Relaxed structures from a DFT study of atomic Cl adsorbed on Si-terminated CoSi2(111) precovered with 5.4 SiCl per nm²

They can include metastable forms and reference structures, such as a clean host or a free molecule. Learned potentials proposed many of the starting structures, and made any amorphous part.

A slab (Cl7Co36Si78), relaxed in rev-vdW-DF2 with the first 54 atoms held:
121
Lattice="11.3475 0 0 -5.6737 9.8272 0 0 0 27.5" pbc="T T F"
Si 0 2.184 6
Si 3.783 2.184 6
Si 7.565 2.184 6
Si -1.891 5.46 6
Si 1.891 5.46 6
Si 5.674 5.46 6
Si -3.782 8.735 6
Si 0 8.735 6
Si 3.783 8.735 6
Co 1.891 1.092 6.772
Co 5.674 1.092 6.772
Co 9.456 1.092 6.772
Co 0 4.368 6.772
Co 3.783 4.368 6.772
Co 7.565 4.368 6.772
Co -1.891 7.643 6.772
Co 1.891 7.643 6.772
Co 5.674 7.643 6.772
Si 0 0 7.544
Si 3.783 0 7.544
Si 7.565 0 7.544
Si -1.891 3.276 7.544
Si 1.891 3.276 7.544
Si 5.674 3.276 7.544
Si -3.783 6.552 7.544
Si 0 6.552 7.544
Si 3.783 6.552 7.544
Si 1.891 1.092 9.088
Si 5.674 1.092 9.088
Si 9.456 1.092 9.088
Si 0 4.368 9.088
Si 3.783 4.368 9.088
Si 7.565 4.368 9.088
Si -1.891 7.643 9.088
Si 1.891 7.643 9.088
Si 5.674 7.643 9.088
Co 0 0 9.861
Co 3.783 0 9.861
Co 7.565 0 9.861
Co -1.891 3.276 9.861
Co 1.891 3.276 9.861
Co 5.674 3.276 9.861
Co -3.783 6.552 9.861
Co 0 6.552 9.861
Co 3.783 6.552 9.861
Si 0 2.184 10.633
Si 3.783 2.184 10.633
Si 7.565 2.184 10.633
Si -1.891 5.46 10.633
Si 1.891 5.46 10.633
Si 5.674 5.46 10.633
Si -3.782 8.735 10.633
Si 0 8.735 10.633
Si 3.783 8.735 10.633
Si 0 0.015 12.173
Si 3.777 0.007 12.173
Si 1.885 3.275 12.179
Si 5.665 3.274 12.173
Si 9.452 3.269 12.18
Si -3.777 6.552 12.182
Si 0.003 6.553 12.182
Si 3.772 6.555 12.174
Si 1.892 9.826 12.164
Co 7.556 2.17 12.945
Co -1.878 5.451 12.943
Co 5.668 5.465 12.934
Co -3.786 8.739 12.947
Co 0.001 8.743 12.943
Co -0.008 2.194 12.986
Co 3.775 2.184 12.971
Co 1.884 5.457 12.975
Co 3.784 8.744 12.956
Si 1.882 1.092 13.725
Si 5.662 1.091 13.72
Si 9.447 1.096 13.73
Si 3.785 4.37 13.714
Si 7.563 4.369 13.686
Si -1.894 7.639 13.704
Si 5.666 7.646 13.71
Si 1.889 7.654 13.707
Si -0.005 4.374 13.762
Si 3.774 2.184 15.24
Si 7.516 2.18 15.206
Si -1.896 5.45 15.226
Si 1.872 5.475 15.247
Si 5.682 5.475 15.208
Si -3.796 8.725 15.22
Si -0.02 8.748 15.211
Si 3.776 8.757 15.225
Si -0.05 2.216 15.267
Co 7.561 4.379 15.997
Co -1.913 7.631 16.035
Co 1.858 1.084 16.105
Co 5.644 1.093 16.132
Co 9.421 1.123 16.135
Co 3.8 4.388 16.095
Co 5.669 7.647 16.103
Co 1.881 7.66 16.085
Co 0.015 4.41 16.156
Si -0.032 6.629 16.623
Si 0.014 0.026 16.692
Si 7.502 0.028 16.682
Si 1.882 3.304 16.66
Si 5.768 3.337 16.733
Si 9.351 3.286 16.69
Si -3.769 6.528 16.653
Si 3.776 6.516 16.673
Si -1.919 9.725 16.737
Si 9.42 0.342 18.227
Si 2.489 1.469 18.198
Si 4.98 1.481 18.215
Si 3.778 3.65 18.194
Si 2.51 8.003 18.2
Si 5.027 8.006 18.208
Cl -0.82 3.985 18.406
Cl 1.68 7.527 20.024
Cl 5.711 1.043 20.089
Cl 1.712 1.113 20.07
Cl 9.374 1.14 20.122
Cl 3.709 4.505 20.064
Cl 5.819 7.546 20.051

A slab (Cl7Co36Si78), relaxed in rev-vdW-DF2 with the first 54 atoms held:
121
Lattice="11.3475 0 0 -5.6737 9.8272 0 0 0 27.5" pbc="T T F"
Si 0 2.184 6
Si 3.783 2.184 6
Si 7.565 2.184 6
Si -1.891 5.46 6
Si 1.891 5.46 6
Si 5.674 5.46 6
Si -3.782 8.735 6
Si 0 8.735 6
Si 3.783 8.735 6
Co 1.891 1.092 6.772
Co 5.674 1.092 6.772
Co 9.456 1.092 6.772
Co 0 4.368 6.772
Co 3.783 4.368 6.772
Co 7.565 4.368 6.772
Co -1.891 7.643 6.772
Co 1.891 7.643 6.772
Co 5.674 7.643 6.772
Si 0 0 7.544
Si 3.783 0 7.544
Si 7.565 0 7.544
Si -1.891 3.276 7.544
Si 1.891 3.276 7.544
Si 5.674 3.276 7.544
Si -3.783 6.552 7.544
Si 0 6.552 7.544
Si 3.783 6.552 7.544
Si 1.891 1.092 9.088
Si 5.674 1.092 9.088
Si 9.456 1.092 9.088
Si 0 4.368 9.088
Si 3.783 4.368 9.088
Si 7.565 4.368 9.088
Si -1.891 7.643 9.088
Si 1.891 7.643 9.088
Si 5.674 7.643 9.088
Co 0 0 9.861
Co 3.783 0 9.861
Co 7.565 0 9.861
Co -1.891 3.276 9.861
Co 1.891 3.276 9.861
Co 5.674 3.276 9.861
Co -3.783 6.552 9.861
Co 0 6.552 9.861
Co 3.783 6.552 9.861
Si 0 2.184 10.633
Si 3.783 2.184 10.633
Si 7.565 2.184 10.633
Si -1.891 5.46 10.633
Si 1.891 5.46 10.633
Si 5.674 5.46 10.633
Si -3.782 8.735 10.633
Si 0 8.735 10.633
Si 3.783 8.735 10.633
Si -1.894 3.286 12.178
Si 1.888 3.286 12.178
Si 5.671 3.282 12.164
Si 3.773 6.542 12.172
Si 7.567 6.543 12.172
Si -0.004 6.558 12.18
Si -1.893 9.824 12.175
Si 1.885 9.822 12.176
Si 5.67 9.815 12.183
Co -0.003 2.186 12.933
Co 3.783 2.189 12.938
Co 7.56 2.186 12.936
Co -1.887 5.463 12.975
Co 1.882 5.463 12.979
Co 5.67 5.461 12.959
Co -3.776 8.718 12.956
Co -0.002 8.738 12.973
Co 3.769 8.717 12.957
Si 1.887 1.089 13.689
Si 5.669 1.102 13.698
Si 9.451 1.089 13.689
Si -0.006 4.359 13.738
Si 3.781 4.373 13.718
Si 7.556 4.374 13.713
Si -1.89 7.642 13.745
Si 5.67 7.641 13.717
Si 1.881 7.642 13.75
Si -0.013 2.172 15.209
Si 3.767 2.201 15.2
Si 7.553 2.201 15.198
Si -1.894 5.455 15.25
Si 5.659 5.473 15.229
Si -3.799 8.736 15.229
Si 3.771 8.736 15.23
Si -0.014 8.787 15.238
Si 1.867 5.456 15.253
Co 1.872 1.086 16.013
Co 9.447 1.086 16.013
Co 5.661 1.149 16.082
Co -0.015 4.316 16.094
Co 3.752 4.38 16.121
Co 7.564 4.38 16.116
Co 5.659 7.66 16.103
Co -1.882 7.644 16.163
Co 1.854 7.646 16.168
Si 1.908 3.198 16.608
Si 9.41 3.2 16.608
Si -0.013 0.041 16.654
Si 3.696 0.073 16.721
Si 7.623 0.074 16.721
Si 5.658 3.265 16.677
Si -0.014 6.53 16.689
Si -3.752 6.592 16.7
Si 3.724 6.591 16.705
Si 5.655 0.498 18.188
Si 4.405 4.764 18.226
Si 6.916 4.765 18.223
Si 5.661 6.943 18.212
Si -1.256 8.156 18.247
Si 1.22 8.158 18.25
Cl -0.006 4.995 18.395
Cl 5.658 1.37 20.051
Cl 3.608 4.349 20.077
Cl 7.717 4.348 20.072
Cl -2.013 7.746 20.115
Cl 1.977 7.75 20.119
Cl 5.66 7.855 20.057
